Relaxed surfaces of HfPd5Mg6Br36 (C2)

Miller indices refer to the conventional cell with roughly a = 19.7 Å, b = 11.4 Å, c = 13.3 Å, beta = 109.2°. A slab's termination, or an adsorbate's site, needn't be the most stable one. Unless it was free, the lattice is the bulk crystal's, which may come from another functional.

A (001) slab (36 Br, 1 Hf, 6 Mg and 5 Pd atoms), relaxed in r2SCAN with the first 18 atoms held:
48
Lattice="11.382 0 0 -5.68 9.8635 0 0 0 24.4042" pbc="T T F"
Br 11.186 0.003 10.41
Br 7.677 0.117 10.42
Br 3.645 0.309 10.427
Br 5.501 3.289 10.413
Br 2 3.406 10.425
Br -2.039 3.595 10.427
Br -0.184 6.575 10.412
Br -3.686 6.689 10.422
Br 3.655 6.879 10.418
Br 0.114 2.035 13.798
Br -3.966 8.618 13.8
Br 3.757 8.865 13.832
Br 7.348 2.111 13.881
Br 3.851 2.289 13.898
Br 5.757 5.235 13.873
Br -1.773 5.484 13.906
Br 1.723 5.507 13.901
Br -0.045 8.531 13.907
Br 9.333 1.067 7.509
Br 1.993 1.258 7.51
Br 5.499 1.374 7.51
Br 3.647 4.352 7.507
Br 7.69 4.545 7.508
Br -0.185 4.659 7.51
Br -2.039 7.64 7.51
Br 2 7.835 7.506
Br 5.506 7.951 7.51
Pd 3.715 2.331 8.964
Mg 7.508 2.336 8.964
Pd -1.97 5.616 8.963
Mg 1.821 5.621 8.962
Mg -3.865 8.908 8.965
Pd 3.719 8.906 8.962
Pd 5.654 3.22 15.342
Mg 1.903 3.29 15.35
Mg 7.598 6.432 15.34
Pd -0.034 6.508 15.357
Mg 1.783 9.794 15.364
Hf 5.66 9.797 15.354
Br 5.638 1.205 16.799
Br 7.417 4.221 16.786
Br 3.914 4.25 16.789
Br 0.066 4.486 16.811
Br -1.835 7.429 16.811
Br 1.664 7.606 16.822
Br 9.445 0.857 16.905
Br 1.703 1.124 16.902
Br 5.826 7.69 16.896

A (100) slab (72 Br, 2 Hf, 12 Mg and 10 Pd atoms), relaxed in r2SCAN:
96
Lattice="11.393 0 0 0 13.4161 0 0 0 33.6147" pbc="T T F"
Br 1.455 10.115 7.308
Br 6.107 3.644 7.431
Br 7.62 0.579 7.619
Br 9.361 9.912 7.571
Br 9.62 3.461 7.686
Br 11.378 7.042 7.768
Pd 7.637 2.594 8.997
Pd 11.342 9.172 8.964
Mg 8.015 9.524 9.635
Mg 10.975 2.957 9.734
Br 11.324 11.383 10.233
Br 5.758 1.739 10.337
Br 1.857 8.457 10.338
Br 5.78 8.566 10.336
Br 1.852 2.006 10.399
Br 7.617 4.718 10.413
Br 9.242 1.462 10.666
Br 9.76 8.136 10.716
Br 7.443 11.735 10.674
Br 3.744 11.8 10.744
Br 3.773 5.011 10.809
Br 0.276 5.121 10.801
Mg 5.792 3.768 12.029
Mg 1.694 10.517 11.953
Pd 1.986 3.864 12.116
Hf 5.574 10.575 12.125
Br 3.759 2.609 13.35
Br 3.716 9.249 13.332
Br 0.252 2.727 13.511
Br 7.346 9.383 13.638
Br 7.574 2.736 13.743
Br 1.966 5.734 13.735
Br 11.324 9.492 13.671
Br 1.656 12.503 13.695
Br 5.724 12.597 13.738
Br 5.901 5.773 13.781
Br 9.416 5.837 13.909
Br 9.544 12.591 13.924
Pd 7.618 4.726 15.241
Pd 11.368 11.45 15.199
Mg 0.016 4.713 15.264
Mg 7.611 11.463 15.324
Br 9.399 3.601 16.591
Br 9.633 10.333 16.602
Br 1.749 10.361 16.559
Br 0.1 0.025 16.712
Br 5.887 3.655 16.677
Br 7.534 6.739 16.722
Br 1.838 3.668 16.892
Br 0.191 6.751 16.938
Br 5.796 10.381 16.903
Br 3.937 0.074 17.012
Br 3.702 6.806 17.024
Br 7.445 0.046 17.056
Mg 1.914 12.36 18.291
Pd 1.921 5.681 18.374
Mg 5.713 5.693 18.351
Pd 5.672 12.372 18.415
Br 3.72 4.569 19.706
Br 3.847 11.232 19.69
Br 0.204 4.633 19.834
Br 5.627 0.915 19.943
Br 7.663 4.672 19.88
Br 1.877 7.67 19.872
Br 0.027 11.225 19.876
Br 7.352 11.319 19.92
Br 1.649 1.024 19.977
Br 5.949 7.679 20.104
Br 9.412 1.158 20.282
Br 9.455 7.798 20.265
Pd 7.683 6.542 21.499
Hf 11.27 13.247 21.49
Mg 0.096 6.639 21.585
Mg 7.39 13.306 21.662
Br 5.972 5.286 22.814
Br 9.469 5.395 22.806
Br 4.064 2.27 22.899
Br 3.546 8.945 22.948
Br 9.441 12.023 22.87
Br 1.747 12.088 22.941
Br 1.921 5.689 23.202
Br 7.549 8.401 23.215
Br 0.083 1.84 23.278
Br 7.554 1.949 23.277
Br 0.061 8.668 23.277
Br 5.627 12.439 23.382
Mg 5.279 7.449 23.881
Mg 2.319 0.882 23.98
Pd 1.941 7.813 24.617
Pd 5.646 1.234 24.651
Br 5.681 3.364 25.847
Br 3.924 6.945 25.929
Br 3.665 0.494 26.043
Br 1.923 9.828 25.995
Br 0.41 6.763 26.184
Br 7.151 0.291 26.306

A (11-2) slab (72 Br, 2 Hf, 12 Mg and 10 Pd atoms), relaxed in r2SCAN with the first 42 atoms held:
96
Lattice="11.382 0 0 -3.5696 21.8094 0 0 0 28.4209" pbc="T T F"
Br 7.68 2.348 11.409
Mg 7.574 10.77 11.433
Br 0.04 13.209 11.387
Br -0.201 2.435 11.487
Br 3.89 13.401 11.529
Br 7.394 13.415 11.548
Br 1.928 21.431 13.039
Br 1.701 10.676 13.138
Br 9.587 10.697 13.147
Br -1.586 21.523 13.102
Mg 1.809 2.359 13.218
Pd 9.396 2.361 13.221
Br 9.325 4.859 13.221
Br 5.763 21.682 13.21
Br 1.975 5.011 13.339
Br 5.735 10.879 13.32
Mg 1.878 13.324 13.263
Pd 5.632 13.377 13.31
Br 5.615 15.862 13.315
Br 1.684 15.995 13.278
Br 5.484 5.098 13.415
Br -1.957 16.197 13.425
Br -0.201 2.277 14.963
Br 7.676 2.373 15.035
Br 3.829 13.281 15.026
Br 3.635 2.536 15.135
Pd 3.697 5.026 15.148
Mg 7.496 5.025 15.146
Br 7.326 13.416 15.143
Br 3.633 7.523 15.157
Hf -0.063 16.046 15.23
Mg 7.439 16.055 15.221
Br 0.084 18.648 15.237
Br 7.673 7.68 15.266
Br -0.206 7.766 15.341
Br 0.092 13.43 15.256
Br 7.322 18.688 15.315
Br 3.821 18.829 15.428
Br 5.482 4.944 16.887
Br 1.978 5.035 16.96
Br -1.967 15.908 17.005
Br 9.327 5.204 17.06
Br 7.388 7.78 7.489
Br 4.254 18.735 7.596
Br 3.618 7.85 7.957
Br 7.789 18.697 7.963
Br 5.795 21.308 9.403
Br 1.985 0.069 9.49
Hf 5.893 7.759 9.465
Br 5.833 10.479 9.457
Br 1.653 10.936 9.501
Br 5.715 16.321 9.514
Pd 5.773 18.759 9.491
Br 1.933 21.736 9.542
Br 9.524 10.869 9.64
Br 5.789 5.269 9.698
Mg 2.311 8.566 9.979
Mg -2.288 19.508 9.957
Br -0.001 19.115 11.027
Br 0.055 8.239 11.149
Br 3.899 18.853 11.091
Pd -0.051 10.758 11.343
Mg 3.968 21.509 11.255
Pd 0.161 21.63 11.283
Br 3.754 2.285 11.415
Br 7.641 8.034 11.385
Br 7.344 18.754 11.529
Br 4.082 7.976 11.556
Br 5.242 10.395 16.788
Br -1.607 21.58 16.937
Mg 1.842 7.683 17.106
Pd 9.398 7.657 17.097
Br 1.791 10.348 17.128
Br 5.528 16.179 17.074
Br 1.671 16.112 17.177
Pd 5.602 18.649 17.166
Mg 1.83 18.8 17.245
Br 9.27 10.181 17.261
Br 5.783 21.17 17.358
Br 1.859 21.466 17.389
Mg 7.009 9.858 18.415
Br 3.552 12.985 18.533
Mg -3.35 20.802 18.501
Br -0.199 7.577 18.83
Pd 3.627 10.546 18.754
Br 7.659 7.49 18.912
Br 7.359 18.421 18.943
Br 3.867 18.632 18.945
Br 3.609 2.166 18.982
Br 3.621 8.016 19.005
Br -0.059 18.988 19.025
Pd -0.028 21.54 18.973
Br 5.615 10.722 20.325
Br -2.044 21.588 20.503
Br 2.062 10.713 20.613
Br 1.488 21.526 20.872

A (201) slab (72 Br, 2 Hf, 12 Mg and 10 Pd atoms), relaxed in r2SCAN with the first 37 atoms held:
96
Lattice="11.393 0 0 -5.6965 18.9168 0 0 0 28.5243" pbc="T T F"
Br 1.75 5.876 11.792
Br 5.792 6.016 11.933
Br 9.301 6.111 12
Br -1.818 11.279 12.161
Br 1.838 11.497 12.315
Br 5.763 11.603 12.318
Pd 5.779 14.077 12.608
Mg 2.025 14.135 12.653
Br 5.887 16.555 12.893
Br -1.667 16.714 13.075
Br 1.836 16.736 13.093
Br 3.608 3.126 13.223
Br 0.096 3.211 13.29
Br 7.444 3.346 13.435
Mg -0.084 5.825 13.722
Pd 7.513 5.825 13.722
Br 7.444 8.303 14.01
Br 0.096 8.438 14.155
Br 3.608 8.524 14.221
Br -3.861 13.83 14.351
Br 4.03 13.852 14.37
Br 0.191 14.012 14.551
Mg -3.671 16.431 14.791
Pd 0.082 16.489 14.836
Br 5.763 0.047 15.126
Br 1.838 0.152 15.129
Br 9.575 0.37 15.283
Br 9.301 5.539 15.444
Br 5.792 5.633 15.512
Br 1.75 5.774 15.652
Pd 1.819 8.249 15.943
Mg 5.611 8.246 15.941
Br 1.753 10.728 16.237
Br 5.793 10.858 16.367
Br -2.092 10.953 16.433
Br -1.717 16.175 16.543
Br 1.787 16.321 16.644
Br 3.689 8.751 6.816
Br 5.834 1.094 7.536
Br 9.295 1.044 7.662
Br 3.506 0.142 7.915
Br -4.614 18.271 7.947
Br 5.713 6.494 8.427
Br 1.712 12.47 8.388
Pd 5.55 8.884 8.452
Br 5.394 11.39 8.514
Mg 2.968 10.316 8.577
Br -1.887 11.843 8.632
Br 1.732 17.34 9.169
Pd 7.497 0.875 9.391
Mg -0.18 1.047 9.461
Br 7.462 3.401 9.578
Br 0.127 3.595 9.672
Br 3.614 3.701 9.792
Br 0.855 9.311 9.75
Br 7.355 8.982 10.095
Mg 7.503 11.529 10.382
Hf 0.036 11.765 10.414
Br -3.946 14.167 10.749
Br 0.044 14.299 10.796
Br 3.969 14.407 10.907
Br 9.278 0.636 11.126
Br 5.761 0.771 11.146
Br 1.755 0.926 11.24
Pd 1.83 3.404 11.505
Mg 5.641 3.413 11.48
Br 5.943 16.348 16.824
Hf 0.061 0.03 17.044
Mg 7.55 0.007 17.089
Br 0.272 2.65 17.26
Br 7.555 2.641 17.367
Br 4.042 2.905 17.428
Br 3.614 7.944 17.656
Br 7.626 8.064 17.684
Br 0.143 8.117 17.785
Mg -0.041 10.753 18.13
Pd 7.547 10.494 18.153
Br 0.018 13.281 18.582
Br 7.089 12.917 18.744
Br 3.885 18.649 18.816
Br 5.747 0.12 19.001
Mg 2.141 2.491 19.123
Pd 5.841 2.65 19.145
Br -3.896 18.859 19.054
Br 6.047 5.105 19.307
Mg 4.787 12.1 19.676
Br -2.023 10.258 19.849
Br 2.371 11.073 19.883
Br 5.912 9.868 19.962
Pd 2.009 13.543 19.97
Br 1.593 15.897 20.126
Br 9.83 3.323 20.635
Br 0.854 4.114 20.669
Br 4.071 2.626 20.902
Br 7.498 2.379 20.989
Br 4.106 13.868 21.254
